Relaxed point defects in ZrTi2O6 (P1)

Each is one defect in a periodic cell, named by the atoms that it adds and removes. Nearby atoms may have rearranged, and its site needn't be the most stable one. Unless it was free, the lattice is the bulk crystal's, which may come from another functional.

One interstitial Cl atom (ClO96Ti32Zr16, charge -1), loosely relaxed in r2SCAN:
145
Lattice="9.4365 -5.5436 0.0237 9.449 5.5445 0.0254 0.274 0.0124 14.9991" pbc="T T T"
Ti 7.088 -2.848 0.017
Ti 12.351 -3.165 0.065
Zr 9.093 0.323 0.073
O 6.855 0.711 0.554
Cl 10.63 -1.673 0.748
O 4.889 2.004 0.665
O 10.544 3.834 0.83
O 10.994 -4.512 0.862
O 5.826 -1.749 0.87
O 15.408 -1.477 0.871
O 10.823 1.146 0.929
O 15.628 1.167 0.951
O 8.354 2.28 1.484
O 8.292 -3.25 1.59
O 13.019 2.29 1.568
O 3.742 -0.401 1.747
O 13.171 -0.43 1.744
O 17.898 -0.425 1.797
O 8.519 -0.483 1.938
O 12.585 -3.055 1.991
Ti 14.254 -2.174 2.325
Ti 4.759 -2.129 2.455
Ti 2.441 0.704 2.502
Ti 7.213 0.725 2.538
Ti 11.842 0.686 2.483
Ti 16.592 0.677 2.521
Ti 9.536 3.421 2.454
Ti 9.35 -2.189 2.707
O 1.226 -0.535 3.217
O 5.946 -0.452 3.198
O 6.086 2.326 3.23
O 10.707 -0.55 3.341
O 15.391 -0.521 3.263
O 6.002 -3.199 3.391
O 10.767 2.321 3.372
O 10.586 -3.326 3.549
O 8.096 -4.407 4.081
O 3.74 -1.766 4.079
O 13.218 -1.805 4.149
O 3.392 1.092 4.142
O 12.85 1.117 4.082
O 8.193 1.156 4.076
O 8.474 3.796 4.076
O 8.389 -1.741 4.232
Zr 4.832 -0.063 4.918
Zr 14.253 -0.087 4.899
Zr 0.16 0.039 4.857
Ti 7.064 -2.899 5.05
Ti 11.91 -2.833 4.999
Zr 9.586 -0.017 4.971
Ti 11.908 2.697 4.992
Ti 7.186 2.751 4.971
O 6.183 1.174 5.752
O 10.875 -4.368 5.91
O 5.949 -1.689 5.909
O 10.689 -1.681 5.933
O 15.416 -1.691 5.906
O 15.59 1.134 5.878
O 10.897 1.197 5.86
O 10.703 3.869 5.873
O 8.295 -3.186 6.63
O 13.03 -3.164 6.632
O 3.791 -0.503 6.616
O 13.224 -0.494 6.628
O 17.985 -0.478 6.592
O 8.318 2.38 6.555
O 13.043 2.38 6.609
O 8.532 -0.484 6.657
Ti 9.537 3.542 7.436
Ti 4.767 -2.029 7.55
Ti 9.521 -2.034 7.491
Ti 14.186 -1.992 7.524
Zr 7.15 0.696 7.513
Zr 2.468 0.681 7.556
Zr 11.916 0.703 7.577
Zr 16.669 0.663 7.597
O 6.048 2.414 8.288
O 6.072 -3.135 8.363
O 10.774 -3.134 8.386
O 1.015 -0.434 8.392
O 5.725 -0.42 8.379
O 10.485 -0.428 8.428
O 15.153 -0.379 8.412
O 10.772 2.422 8.351
O 8.325 3.961 9.002
O 3.61 -1.628 9.082
O 8.386 -1.637 9.104
O 13.062 -1.613 9.104
O 3.547 1.175 9.223
O 8.261 1.157 9.176
O 12.988 1.191 9.245
O 8.253 -4.394 9.274
Ti 7.127 2.827 9.848
Ti 7.171 -2.747 9.957
Ti 11.837 -2.744 9.971
Ti 4.754 -0.024 10.026
Ti 9.497 -0.018 10.021
Ti 11.795 2.792 9.994
Ti 14.242 0.054 10.052
Ti 9.516 5.479 10.054
O 5.878 -1.619 10.724
O 15.32 -1.568 10.705
O 10.733 -4.44 10.849
O 10.587 -1.645 10.832
O 5.993 1.179 10.8
O 10.513 3.866 10.792
O 10.727 1.149 10.868
O 15.457 1.207 10.933
O 8.079 2.45 11.401
O 12.842 -3.152 11.539
O 8.118 -3.077 11.595
O 3.721 -0.391 11.586
O 8.436 -0.344 11.593
O 13.16 -0.331 11.629
O 12.813 2.414 11.56
O 17.87 -0.353 11.672
Ti 7.187 0.851 12.289
Zr 14.278 -2.043 12.41
Ti 2.405 0.786 12.411
Zr 4.836 -2.1 12.46
Ti 11.865 0.817 12.485
Ti 16.674 0.849 12.458
Zr 9.605 -2.079 12.632
Zr 9.421 3.371 12.617
O 1.251 -0.435 13.235
O 6.061 -0.385 13.164
O 15.469 -0.352 13.247
O 10.612 -0.274 13.309
O 6.225 2.357 13.338
O 11.037 -3.279 13.419
O 6.184 -3.241 13.526
O 10.995 2.382 13.461
O 8.509 1.54 13.662
O 3.72 1.026 13.88
O 8.442 -4.19 13.95
O 13.059 1.203 13.985
O 3.874 -1.625 14.229
O 13.347 -1.641 14.218
O 8.447 -1.472 14.272
O 8.441 4.036 14.268
Zr 9.692 -5.461 15.001
Zr 5.194 0.005 15.008
Zr 14.451 0.132 14.994
Ti 7.152 2.67 14.984
Ti 12.081 2.721 15.01

One interstitial Cl atom (ClO96Ti32Zr16, charge +1), loosely relaxed in r2SCAN:
145
Lattice="9.4365 -5.5436 0.0237 9.449 5.5445 0.0254 0.274 0.0124 14.9991" pbc="T T T"
Ti 7.084 -2.858 0.036
Ti 11.821 -2.858 0.044
Zr 9.443 0.05 0.033
Ti 7.15 2.674 0.028
O 5.832 -1.721 0.835
O 15.307 -1.734 0.843
O 10.586 3.818 0.825
O 10.558 -1.744 0.861
O 6.225 1.093 0.947
O 10.951 1.081 0.922
O 15.66 1.088 0.919
O 10.924 -4.443 0.95
O 13.076 -3.27 1.541
O 8.381 2.238 1.534
O 8.328 -3.275 1.568
O 13.066 2.27 1.557
O 3.73 -0.461 1.742
O 17.913 -0.497 1.733
O 8.451 -0.498 1.777
O 13.185 -0.475 1.763
Ti 4.752 -2.074 2.415
Ti 14.317 -2.141 2.448
Ti 9.579 3.396 2.408
Ti 9.544 -2.137 2.477
Ti 2.478 0.749 2.515
Ti 7.21 0.688 2.536
Ti 11.932 0.696 2.515
Ti 16.679 0.67 2.487
O 1.262 -0.497 3.198
O 10.697 -0.498 3.232
O 15.439 -0.525 3.224
O 6.01 -3.227 3.321
O 5.997 -0.522 3.268
O 10.83 2.346 3.347
O 10.828 -3.185 3.403
O 6.124 2.328 3.36
O 3.543 1.171 4.024
O 8.134 -4.469 4.059
O 3.756 -1.754 4.083
O 8.5 -1.808 4.15
O 13.277 -1.762 4.092
O 8.213 1.096 4.107
O 12.905 1.116 4.11
O 8.516 3.733 4.059
Ti 7.029 -2.82 4.844
Zr 9.639 -0.092 4.94
Zr 14.345 -0.06 4.894
Zr 4.859 -0.042 4.92
Zr 9.558 5.332 4.878
Ti 12.014 -2.775 4.995
Ti 7.22 2.665 5
Ti 11.917 2.7 4.983
O 11.142 -4.5 5.76
O 6.225 1.145 5.827
O 10.915 1.199 5.834
O 15.649 1.151 5.823
O 5.936 -1.702 5.869
O 15.456 -1.719 5.916
O 10.955 -1.54 5.906
O 10.712 3.828 5.899
Cl 9.466 -3.664 6.289
O 13.114 -3.177 6.648
O 17.895 -0.633 6.626
O 3.842 -0.495 6.638
O 8.368 2.318 6.617
O 13.067 2.372 6.626
O 8.637 -0.487 6.7
O 13.364 -0.469 6.66
O 7.959 -2.956 6.772
Ti 4.803 -2.025 7.506
Ti 14.284 -2.02 7.522
Zr 11.974 0.704 7.511
Ti 9.52 3.508 7.522
Zr 16.604 0.629 7.578
Zr 2.585 0.681 7.65
Zr 7.225 0.698 7.567
Ti 9.594 -1.819 7.781
O 6.011 -3.176 8.404
O 1.022 -0.377 8.355
O 5.796 -0.439 8.427
O 6.118 2.398 8.371
O 10.823 2.4 8.375
O 10.905 -3.092 8.457
O 10.533 -0.378 8.514
O 15.221 -0.432 8.479
O 3.64 -1.606 9.074
O 13.137 -1.622 9.135
O 8.404 3.885 9.111
O 8.264 -4.402 9.211
O 8.41 -1.641 9.2
O 8.285 1.133 9.285
O 12.982 1.144 9.267
O 3.626 1.171 9.305
Ti 11.892 2.781 9.948
Ti 7.099 -2.839 9.978
Ti 11.917 -2.708 10.023
Ti 7.164 2.785 9.97
Ti 4.863 -0.042 10.071
Ti 14.231 -0.023 10.082
Ti 18.993 -0.004 10.075
Ti 9.512 0.03 10.184
O 10.628 3.932 10.743
O 5.888 -1.661 10.784
O 10.623 -1.6 10.83
O 15.333 -1.64 10.804
O 10.733 -4.382 10.924
O 6.026 1.148 10.932
O 15.463 1.151 10.937
O 10.701 1.213 10.988
O 8.107 -3.169 11.566
O 12.831 -3.149 11.637
O 3.765 -0.393 11.639
O 8.1 2.394 11.593
O 12.827 2.392 11.576
O 8.47 -0.388 11.696
O 13.187 -0.388 11.66
O 17.922 -0.385 11.651
Ti 2.523 0.765 12.431
Zr 4.847 -2.17 12.531
Zr 9.585 -2.18 12.541
Zr 14.329 -2.151 12.549
Ti 7.203 0.782 12.49
Ti 11.945 0.771 12.489
Ti 16.686 0.761 12.486
Zr 9.625 3.382 12.48
O 1.339 -0.465 13.238
O 6.042 -0.451 13.283
O 10.776 -0.45 13.309
O 15.495 -0.45 13.299
O 6.227 -3.286 13.515
O 6.214 2.23 13.549
O 10.945 2.251 13.538
O 10.92 -3.319 13.554
O 8.404 -4.328 13.947
O 13.149 1.243 13.948
O 3.671 1.214 13.951
O 8.4 1.202 13.975
O 3.826 -1.605 14.229
O 8.553 -1.624 14.242
O 13.269 -1.606 14.243
O 8.576 3.915 14.203
Zr 9.751 -5.461 14.966
Zr 5.009 0.108 14.999
Zr 14.444 0.076 15.02
Ti 12.105 2.69 15.025

One interstitial Cl atom (ClO96Ti32Zr16, charge +3), loosely relaxed in r2SCAN:
145
Lattice="9.4365 -5.5436 0.0237 9.449 5.5445 0.0254 0.274 0.0124 14.9991" pbc="T T T"
Ti 7.191 -3.232 0.028
Ti 7.061 2.778 0.02
Cl 3.81 -0.277 0.201
Ti 11.72 2.508 0.163
O 10.491 -1.673 0.797
O 15.244 -1.684 0.849
O 10.616 3.818 0.848
O 10.977 -4.454 0.878
O 5.934 -1.991 0.912
O 15.689 0.966 1.012
O 6.12 1.268 1.026
O 10.9 1.1 1.073
O 8.258 -0.362 1.549
O 8.376 -3.296 1.571
O 12.956 -3.168 1.593
O 13.083 2.223 1.587
O 8.32 2.376 1.609
O 3.651 -0.588 1.711
O 17.956 -0.466 1.755
O 13.193 -0.439 1.815
Ti 9.471 -2.007 2.425
Ti 14.222 -2.109 2.473
Ti 9.54 3.465 2.51
Ti 4.902 -2.227 2.571
Ti 16.717 0.633 2.599
Ti 11.986 0.713 2.635
Ti 7.181 0.906 2.617
Ti 2.285 0.986 2.606
O 5.963 -0.484 3.169
O 10.638 -0.459 3.221
O 1.25 -0.42 3.233
O 10.74 -3.133 3.342
O 15.469 -0.539 3.3
O 6.105 -3.287 3.414
O 6.079 2.359 3.43
O 10.85 2.396 3.417
O 3.488 1.183 4.041
O 8.221 -4.403 4.125
O 3.807 -1.745 4.067
O 8.46 -1.71 4.051
O 13.217 -1.729 4.126
O 8.231 1.183 4.123
O 8.521 3.807 4.127
O 12.94 1.156 4.165
Zr 4.9 -0.003 4.873
Ti 7.263 -2.832 5.042
Zr 9.621 -0.028 4.961
Zr 14.373 -0.035 4.959
Ti 11.911 2.749 5.031
Zr 9.62 5.499 4.983
Ti 11.988 -2.786 5.107
Ti 7.226 2.749 5.072
O 10.956 -4.339 5.805
O 6.221 1.195 5.833
O 6.019 -1.672 5.876
O 10.729 -1.651 5.914
O 10.936 1.209 5.858
O 15.667 1.194 5.882
O 15.46 -1.652 5.974
O 10.756 3.897 5.96
O 8.366 -3.175 6.611
O 13.076 -3.16 6.629
O 3.852 -0.486 6.568
O 8.53 -0.501 6.617
O 13.281 -0.485 6.638
O 8.359 2.382 6.638
O 13.083 2.386 6.648
O 17.978 -0.51 6.669
Ti 4.851 -2.001 7.439
Ti 9.528 -1.983 7.522
Zr 2.484 0.649 7.51
Ti 14.26 -1.978 7.554
Zr 7.212 0.695 7.569
Zr 11.96 0.711 7.579
Zr 16.648 0.676 7.599
Ti 9.526 3.542 7.564
O 10.782 -3.144 8.319
O 6.086 -3.131 8.351
O 1.012 -0.386 8.396
O 5.753 -0.405 8.396
O 10.481 -0.389 8.417
O 6.086 2.432 8.366
O 10.818 2.424 8.399
O 15.198 -0.416 8.478
O 3.648 -1.593 9.069
O 8.366 -1.606 9.084
O 13.07 -1.588 9.086
O 8.363 3.944 9.101
O 3.526 1.165 9.201
O 8.243 -4.363 9.273
O 8.277 1.188 9.254
O 12.979 1.177 9.325
Ti 7.172 -2.763 9.907
Ti 11.812 -2.716 9.893
Ti 11.899 2.812 9.948
Ti 7.109 2.85 9.948
Ti 4.723 -0.041 9.975
Ti 9.523 0.025 10.04
Ti 14.212 -0.063 10.088
Ti 18.975 0.005 10.087
O 5.848 -1.665 10.711
O 10.548 -1.618 10.735
O 10.625 3.964 10.73
O 15.27 -1.661 10.84
O 6 1.164 10.82
O 10.676 -4.331 10.906
O 15.382 1.143 10.954
O 10.704 1.212 10.956
O 12.775 -3.091 11.454
O 8.01 -3.153 11.599
O 3.766 -0.352 11.633
O 8.457 -0.355 11.617
O 8.155 2.418 11.557
O 13.146 -0.377 11.685
O 17.902 -0.403 11.66
O 12.741 2.482 11.677
Ti 7.182 0.892 12.233
Zr 4.94 -2.147 12.415
Ti 16.582 0.701 12.41
Ti 11.922 0.791 12.417
Ti 2.529 0.891 12.374
Zr 9.533 -2.16 12.455
Zr 9.692 3.398 12.467
Zr 14.191 -2.205 12.639
O 6.058 -0.441 13.117
O 1.435 -0.494 13.23
O 10.761 -0.519 13.206
O 15.433 -0.464 13.318
O 6.324 2.337 13.437
O 10.795 -3.327 13.537
O 6.148 -3.362 13.557
O 3.724 1.622 13.681
O 10.737 2.058 13.684
O 8.369 -4.473 13.945
O 13.055 1.306 13.98
O 8.224 1 14.093
O 8.403 -1.662 14.232
O 8.629 3.874 14.194
O 3.828 -1.604 14.343
O 13.184 -1.455 14.299
Zr 0.378 0.007 14.924
Zr 9.89 0.109 14.91
Ti 12.08 -2.835 14.977
Zr 6.819 -0.333 14.963
Zr 14.403 0.149 15.014

One interstitial Cl atom (ClO96Ti32Zr16, charge +5), loosely relaxed in r2SCAN:
145
Lattice="9.4365 -5.5436 0.0237 9.449 5.5445 0.0254 0.274 0.0124 14.9991" pbc="T T T"
O 15.387 -1.663 0.749
O 5.907 -1.678 0.801
O 10.59 3.864 0.827
O 10.521 -1.727 0.913
O 10.987 1.132 0.938
O 10.935 -4.412 1.016
O 15.622 1.109 0.964
O 6.145 1.21 0.988
O 8.251 -3.309 1.475
O 8.361 2.307 1.542
O 13.13 2.448 1.485
O 13.035 -3.132 1.659
O 3.823 -0.396 1.676
O 8.426 -0.399 1.683
O 17.912 -0.444 1.744
O 13.273 -0.323 1.782
Ti 14.562 -2.068 2.269
Ti 9.125 -1.992 2.28
Ti 12.169 1.2 2.416
Ti 9.571 3.482 2.432
Ti 5.009 -1.994 2.478
Ti 2.589 0.643 2.453
Ti 16.649 0.695 2.509
Ti 7.193 0.863 2.528
Cl 11.806 -1.656 2.87
O 6.02 -0.455 3.231
O 1.27 -0.422 3.237
O 15.412 -0.534 3.279
O 10.929 -0.442 3.286
O 10.901 2.414 3.336
O 6.145 -3.178 3.361
O 10.875 -2.801 3.356
O 6.135 2.368 3.371
O 8.262 -4.381 4.038
O 3.82 -1.722 4.045
O 12.893 -1.721 3.977
O 8.525 -1.715 4.066
O 8.258 1.139 4.076
O 3.402 1.208 4.125
O 12.996 1.188 4.108
O 8.527 3.768 4.076
Zr 4.858 -0.013 4.909
Zr 9.562 5.413 4.945
Ti 7.268 -2.83 5.037
Zr 14.398 0.049 4.989
Zr 9.547 -0.044 5.08
Ti 7.258 2.706 5.063
Ti 11.994 2.748 5.061
Ti 11.924 -3.048 5.44
O 6.233 1.163 5.803
O 10.976 1.153 5.801
O 6.028 -1.689 5.893
O 15.394 -1.715 5.871
O 15.715 1.191 5.857
O 10.735 3.826 5.941
O 10.909 -4.461 5.955
O 10.71 -1.719 5.962
O 13.238 -0.589 6.536
O 8.384 -3.205 6.614
O 3.819 -0.565 6.552
O 17.919 -0.592 6.631
O 8.37 2.304 6.602
O 13.122 2.31 6.612
O 8.518 -0.544 6.666
O 13.115 -3.304 6.765
Ti 4.86 -2.04 7.469
Ti 9.556 -2.072 7.619
Ti 14.329 -1.961 7.58
Zr 11.96 0.629 7.554
Zr 7.175 0.67 7.581
Zr 16.721 0.685 7.621
Ti 9.518 3.484 7.555
Zr 2.565 0.472 7.725
O 10.8 2.352 8.35
O 6.092 -3.151 8.357
O 10.829 -3.215 8.402
O 0.951 -0.447 8.395
O 5.725 -0.431 8.41
O 10.477 -0.445 8.412
O 15.194 -0.408 8.397
O 6.097 2.402 8.356
O 3.558 -1.554 8.987
O 8.374 -1.663 9.119
O 13.088 -1.617 9.075
O 8.354 3.882 9.098
O 8.267 -4.384 9.291
O 8.258 1.135 9.265
O 3.56 1.152 9.33
O 12.998 1.163 9.251
Ti 11.88 2.785 9.896
Ti 7.133 -2.778 9.967
Ti 11.89 -2.751 9.969
Ti 9.531 -0.028 10.047
Ti 7.16 2.767 9.976
Ti 4.83 -0.056 10.078
Ti 14.243 -0.03 10.078
Ti 18.977 -0.016 10.113
O 5.824 -1.673 10.737
O 10.615 3.921 10.726
O 15.295 -1.661 10.768
O 10.606 -1.638 10.755
O 6.003 1.131 10.917
O 15.425 1.141 10.928
O 10.685 1.165 10.926
O 10.688 -4.379 10.97
O 8.042 -3.162 11.602
O 12.774 -3.139 11.631
O 3.742 -0.403 11.644
O 8.479 -0.423 11.634
O 13.177 -0.4 11.632
O 8.077 2.376 11.604
O 12.757 2.401 11.55
O 17.906 -0.426 11.653
Ti 7.227 0.72 12.398
Ti 16.666 0.724 12.443
Ti 2.507 0.75 12.421
Ti 11.933 0.755 12.389
Zr 9.628 3.367 12.443
Zr 4.822 -2.224 12.478
Zr 9.594 -2.208 12.478
Zr 14.319 -2.195 12.537
O 1.351 -0.501 13.241
O 6.084 -0.55 13.207
O 10.809 -0.521 13.251
O 15.482 -0.508 13.251
O 6.121 -3.404 13.531
O 10.854 -3.382 13.61
O 6.166 2.129 13.55
O 10.842 2.158 13.56
O 8.347 -4.385 13.941
O 13.097 1.271 13.898
O 8.363 1.139 13.983
O 3.654 1.223 13.983
O 8.58 -1.658 14.212
O 3.83 -1.58 14.175
O 8.598 3.898 14.192
O 13.265 -1.612 14.262
Ti 7.317 -2.866 14.897
Zr 5.116 0.105 14.873
Zr 9.842 0.106 14.91
Zr 14.456 0.151 14.907
Ti 7.489 2.625 14.921
Ti 12.061 2.757 14.923
Zr 9.771 -5.431 14.953
Ti 12.082 -2.884 14.985

One interstitial Cl atom (ClO96Ti32Zr16, atomic moments summing to 0.9 μB), loosely relaxed in r2SCAN:
145
Lattice="9.4365 -5.5436 0.0237 9.449 5.5445 0.0254 0.274 0.0124 14.9991" pbc="T T T"
Ti 7.077 -2.848 0.02
Zr 9.104 0.324 0.079
O 6.741 0.817 0.6
Cl 10.618 -1.65 0.762
O 15.379 -1.583 0.843
O 4.573 1.928 0.841
O 10.56 3.845 0.827
O 11.012 -4.518 0.877
O 5.82 -1.747 0.864
O 10.827 1.147 0.924
O 15.642 1.13 0.936
O 8.394 2.282 1.453
O 8.294 -3.245 1.58
O 13.024 2.28 1.569
O 13.18 -0.424 1.733
O 3.71 -0.476 1.752
O 17.903 -0.427 1.755
O 8.481 -0.48 1.913
O 12.545 -2.999 1.984
Ti 14.257 -2.119 2.383
Ti 4.759 -2.141 2.46
Ti 2.45 0.65 2.519
Ti 7.174 0.729 2.528
Ti 11.851 0.7 2.481
Ti 16.624 0.69 2.509
Ti 9.556 3.434 2.451
Ti 9.337 -2.172 2.711
O 1.217 -0.524 3.227
O 5.928 -0.45 3.199
O 15.396 -0.512 3.237
O 6.08 2.341 3.231
O 10.689 -0.516 3.33
O 6.018 -3.204 3.388
O 10.774 2.338 3.37
O 10.638 -3.267 3.498
O 8.135 -4.388 4.065
O 3.748 -1.769 4.09
O 13.225 -1.785 4.127
O 3.413 1.102 4.109
O 12.858 1.122 4.08
O 8.187 1.169 4.059
O 8.472 3.803 4.064
O 8.391 -1.722 4.233
Zr 4.834 -0.061 4.931
Zr 14.273 -0.067 4.897
Zr 0.132 0.009 4.893
Ti 11.902 -2.821 4.998
Zr 9.577 0.011 4.966
Ti 7.197 2.744 4.979
Ti 11.917 2.694 5.003
Ti 7.075 -2.887 5.051
O 6.191 1.173 5.757
O 10.883 -4.363 5.873
O 5.957 -1.685 5.91
O 10.695 -1.671 5.927
O 15.417 -1.69 5.895
O 15.607 1.14 5.869
O 10.908 1.196 5.863
O 10.701 3.866 5.882
O 8.303 -3.183 6.628
O 13.033 -3.164 6.614
O 3.789 -0.5 6.623
O 13.234 -0.493 6.611
O 17.968 -0.49 6.612
O 8.331 2.374 6.555
O 13.051 2.375 6.615
O 8.539 -0.478 6.658
Ti 4.769 -2.027 7.548
Ti 9.518 -2.022 7.491
Ti 14.194 -1.989 7.517
Zr 2.466 0.701 7.548
Zr 7.161 0.701 7.521
Ti 9.553 3.53 7.456
Zr 11.921 0.685 7.58
Zr 16.654 0.675 7.605
O 6.049 2.415 8.293
O 6.071 -3.132 8.365
O 10.773 -3.128 8.375
O 1.018 -0.428 8.38
O 5.728 -0.412 8.385
O 10.479 -0.421 8.442
O 15.152 -0.384 8.413
O 10.781 2.413 8.357
O 8.342 3.953 9.024
O 3.625 -1.639 9.086
O 8.381 -1.63 9.105
O 13.055 -1.615 9.089
O 3.545 1.171 9.222
O 8.247 1.162 9.203
O 8.253 -4.39 9.274
O 12.978 1.177 9.254
Ti 7.129 2.825 9.85
Ti 7.17 -2.739 9.958
Ti 11.828 -2.733 9.968
Ti 4.764 -0.014 10.019
Ti 9.494 -0.019 10.038
Ti 11.829 2.776 9.99
Ti 18.95 -0.056 10.065
Ti 14.236 0.035 10.067
O 5.882 -1.611 10.727
O 15.31 -1.574 10.706
O 10.728 -4.423 10.841
O 10.576 -1.64 10.841
O 10.54 3.874 10.775
O 5.963 1.199 10.854
O 10.705 1.161 10.898
O 15.453 1.199 10.938
O 8.037 2.465 11.441
O 12.828 -3.146 11.539
O 8.11 -3.079 11.595
O 3.715 -0.41 11.572
O 13.166 -0.359 11.638
O 8.423 -0.342 11.61
O 12.822 2.395 11.565
O 17.887 -0.355 11.666
Ti 7.179 0.841 12.326
Zr 14.317 -2.102 12.418
Ti 2.426 0.759 12.358
Ti 16.678 0.836 12.449
Zr 4.852 -2.121 12.455
Ti 11.875 0.787 12.488
Zr 9.489 3.356 12.549
Zr 9.591 -2.091 12.64
O 1.277 -0.437 13.218
O 6.054 -0.406 13.182
O 15.494 -0.396 13.245
O 10.614 -0.289 13.321
O 6.177 -3.271 13.532
O 11.031 -3.294 13.454
O 6.197 2.31 13.472
O 11.013 2.372 13.464
O 8.531 1.538 13.667
O 3.718 1.037 13.827
O 8.451 -4.184 13.936
O 13.063 1.186 13.988
O 13.337 -1.654 14.198
O 3.876 -1.632 14.218
O 8.501 4.046 14.225
O 8.436 -1.466 14.273
Zr 9.731 -5.427 14.974
Ti 12.509 -3.142 14.965
Zr 5.146 0.001 15.002
Zr 14.455 0.112 14.97
Ti 12.088 2.717 15.014
Ti 7.338 2.771 14.963

One interstitial Cl atom (ClO96Ti32Zr16, charge +2, atomic moments summing to 0.9 μB), loosely relaxed in r2SCAN:
145
Lattice="9.4365 -5.5436 0.0237 9.449 5.5445 0.0254 0.274 0.0124 14.9991" pbc="T T T"
Ti 7.087 -2.861 0.035
Ti 11.82 -2.855 0.036
Zr 9.439 0.049 0.036
Ti 7.156 2.669 0.021
O 5.834 -1.725 0.83
O 15.311 -1.733 0.839
O 10.58 3.81 0.821
O 10.924 -4.449 0.939
O 10.561 -1.745 0.868
O 6.224 1.09 0.95
O 10.951 1.073 0.928
O 15.664 1.079 0.918
O 13.075 -3.28 1.538
O 8.382 2.223 1.527
O 8.332 -3.285 1.566
O 13.066 2.258 1.552
O 3.739 -0.468 1.735
O 17.913 -0.507 1.738
O 8.454 -0.504 1.784
O 13.188 -0.486 1.765
Ti 4.744 -2.079 2.397
Ti 14.324 -2.139 2.423
Ti 9.581 3.377 2.396
Ti 9.546 -2.148 2.473
Ti 2.481 0.739 2.485
Ti 7.205 0.682 2.528
Ti 11.927 0.677 2.52
Ti 16.671 0.657 2.483
O 1.283 -0.519 3.171
O 15.433 -0.531 3.234
O 6.003 -3.239 3.305
O 6.003 -0.537 3.266
O 10.701 -0.516 3.255
O 10.831 -3.218 3.402
O 6.113 2.327 3.36
O 10.823 2.326 3.351
O 3.545 1.148 4.023
O 8.128 -4.466 4.06
O 3.757 -1.768 4.081
O 8.499 -1.812 4.142
O 13.272 -1.78 4.095
O 8.199 1.104 4.108
O 12.907 1.106 4.108
O 8.513 3.731 4.056
Ti 7.017 -2.829 4.806
Zr 9.57 5.325 4.825
Zr 4.879 -0.063 4.92
Zr 9.593 -0.081 4.93
Zr 14.344 -0.064 4.908
Ti 12.066 -2.855 4.953
Ti 7.199 2.676 4.994
Ti 11.92 2.681 4.969
O 11.136 -4.546 5.774
O 10.929 1.135 5.837
O 6.224 1.154 5.828
O 15.642 1.166 5.83
O 5.953 -1.707 5.869
O 10.865 -1.665 5.903
O 15.461 -1.694 5.936
O 10.702 3.8 5.882
Cl 9.511 -3.633 6.265
O 13.114 -3.201 6.638
O 3.848 -0.504 6.629
O 13.284 -0.509 6.634
O 17.948 -0.518 6.625
O 8.354 2.379 6.62
O 13.074 2.37 6.628
O 8.033 -2.946 6.718
O 8.642 -0.479 6.718
Ti 4.815 -2.013 7.5
Ti 14.263 -2.026 7.537
Zr 11.998 0.747 7.543
Ti 9.549 3.528 7.528
Zr 16.567 0.629 7.597
Zr 7.228 0.722 7.573
Zr 2.605 0.666 7.668
Ti 9.602 -1.792 7.85
O 6.043 -3.166 8.382
O 1.03 -0.376 8.359
O 5.803 -0.426 8.423
O 6.107 2.407 8.377
O 10.822 2.421 8.381
O 10.901 -3.094 8.465
O 10.544 -0.356 8.527
O 15.18 -0.431 8.466
O 3.643 -1.588 9.065
O 13.124 -1.616 9.137
O 8.392 3.91 9.095
O 8.266 -4.391 9.198
O 8.403 -1.627 9.222
O 3.635 1.181 9.314
O 8.291 1.152 9.289
O 12.995 1.169 9.29
Ti 7.092 -2.843 9.997
Ti 11.91 -2.707 10.039
Ti 7.168 2.804 9.971
Ti 11.904 2.813 9.966
Ti 4.87 -0.035 10.076
Ti 14.217 -0.027 10.106
Ti 18.986 0.013 10.075
Ti 9.51 0.06 10.211
O 10.627 3.95 10.743
O 5.884 -1.661 10.783
O 10.62 -1.583 10.832
O 15.325 -1.632 10.805
O 10.731 -4.368 10.926
O 6.028 1.157 10.934
O 15.467 1.153 10.931
O 10.695 1.243 11.004
O 8.11 -3.17 11.568
O 12.829 -3.143 11.643
O 3.766 -0.388 11.638
O 17.921 -0.381 11.645
O 8.095 2.405 11.595
O 12.824 2.406 11.585
O 8.47 -0.382 11.705
O 13.181 -0.385 11.668
Ti 2.521 0.765 12.432
Zr 4.848 -2.165 12.542
Zr 9.587 -2.178 12.545
Ti 7.2 0.789 12.491
Ti 11.938 0.779 12.501
Ti 16.686 0.759 12.491
Zr 9.629 3.385 12.476
Zr 14.33 -2.154 12.557
O 1.339 -0.464 13.238
O 6.043 -0.454 13.28
O 15.493 -0.452 13.299
O 10.776 -0.448 13.314
O 6.225 -3.291 13.516
O 10.941 2.25 13.545
O 10.919 -3.317 13.556
O 6.209 2.223 13.556
O 8.404 -4.329 13.946
O 3.673 1.22 13.948
O 13.149 1.25 13.948
O 8.4 1.204 13.974
O 3.823 -1.599 14.234
O 8.554 -1.624 14.245
O 13.269 -1.602 14.245
O 8.575 3.912 14.199
Zr 9.742 -5.467 14.961
Zr 5.015 0.113 14.988
Zr 14.443 0.081 15.015
Ti 12.107 2.685 15.026
